Relaxed structures: Cmcm YSi(010) on Fm-3m Th(111)

8 cells of YSi(010) on 12 of Th(111), with [20-1] along [2-31]; the film is strained by +1.4% and −1.6% in the plane and +0.3% along its normal. The learned potential PET-MAD placed the film on the substrate, for up to three pairs of terminations. DFT then relaxed up to 6 Å on each side of the interface, with the rest of the substrate held and the rest of the film rigid, and the same atoms of each slab alone.

The strained slab of Cmcm YSi(010) alone (48 Si and 48 Y atoms), relaxed in r2SCAN+rVV10:
96
Lattice="-1.7755 9.2257 0 -14.204 0 0 0 0 26.88" pbc="T T F"
Y -11.967 0.691 6.759
Y -3.311 1.844 6.759
Y -8.86 2.997 6.759
Y -14.408 4.15 6.759
Y -5.752 5.303 6.759
Y -11.301 6.457 6.759
Y -2.645 7.61 6.759
Y -8.194 8.763 6.759
Si -9.192 0.114 7.357
Si -0.537 1.267 7.357
Si -6.085 2.421 7.357
Si -11.634 3.574 7.357
Si -2.978 4.727 7.357
Si -8.527 5.88 7.357
Si -14.075 7.033 7.357
Si -5.42 8.187 7.357
Si -2.091 0.113 8.967
Si -7.639 1.266 8.967
Si -13.188 2.42 8.967
Si -4.532 3.573 8.967
Si -10.081 4.726 8.967
Si -1.425 5.879 8.967
Si -6.973 7.032 8.967
Si -12.522 8.186 8.967
Y -4.864 0.69 9.645
Y -10.413 1.844 9.645
Y -1.757 2.997 9.645
Y -7.306 4.15 9.645
Y -12.854 5.303 9.645
Y -4.199 6.457 9.645
Y -9.747 7.61 9.645
Y -15.296 8.763 9.645
Y -2.089 0.114 11.958
Y -7.638 1.267 11.958
Y -13.186 2.42 11.958
Y -4.531 3.574 11.958
Y -10.079 4.727 11.958
Y -1.424 5.88 11.958
Y -6.972 7.033 11.958
Y -12.52 8.187 11.958
Si -4.863 0.69 12.645
Si -10.412 1.844 12.645
Si -1.756 2.997 12.645
Si -7.305 4.15 12.645
Si -12.853 5.303 12.645
Si -4.198 6.456 12.645
Si -9.746 7.61 12.645
Si -15.294 8.763 12.645
Si -11.964 0.69 14.236
Si -3.309 1.843 14.236
Si -8.857 2.996 14.236
Si -14.406 4.149 14.236
Si -5.75 5.303 14.236
Si -11.299 6.456 14.236
Si -2.643 7.609 14.236
Si -8.191 8.762 14.236
Y -9.191 0.113 14.924
Y -0.535 1.266 14.924
Y -6.084 2.42 14.924
Y -11.632 3.573 14.924
Y -2.977 4.726 14.924
Y -8.525 5.879 14.924
Y -14.073 7.032 14.924
Y -5.418 8.186 14.924
Y -11.968 0.688 17.214
Y -3.313 1.841 17.214
Y -8.861 2.994 17.214
Y -14.41 4.148 17.214
Y -5.754 5.301 17.214
Y -11.303 6.454 17.214
Y -2.647 7.607 17.214
Y -8.195 8.761 17.214
Si -9.196 0.114 17.928
Si -0.54 1.267 17.928
Si -6.089 2.421 17.928
Si -11.637 3.574 17.928
Si -2.982 4.727 17.928
Si -8.53 5.88 17.928
Si -14.079 7.033 17.928
Si -5.423 8.187 17.928
Si -2.096 0.111 19.496
Si -7.644 1.264 19.496
Si -13.193 2.418 19.496
Si -4.537 3.571 19.496
Si -10.085 4.724 19.496
Si -1.43 5.877 19.496
Si -6.978 7.031 19.496
Si -12.527 8.184 19.496
Y -4.87 0.687 20.11
Y -10.418 1.841 20.11
Y -1.763 2.994 20.11
Y -7.311 4.147 20.11
Y -12.86 5.3 20.11
Y -4.204 6.454 20.11
Y -9.753 7.607 20.11
Y -15.301 8.76 20.11
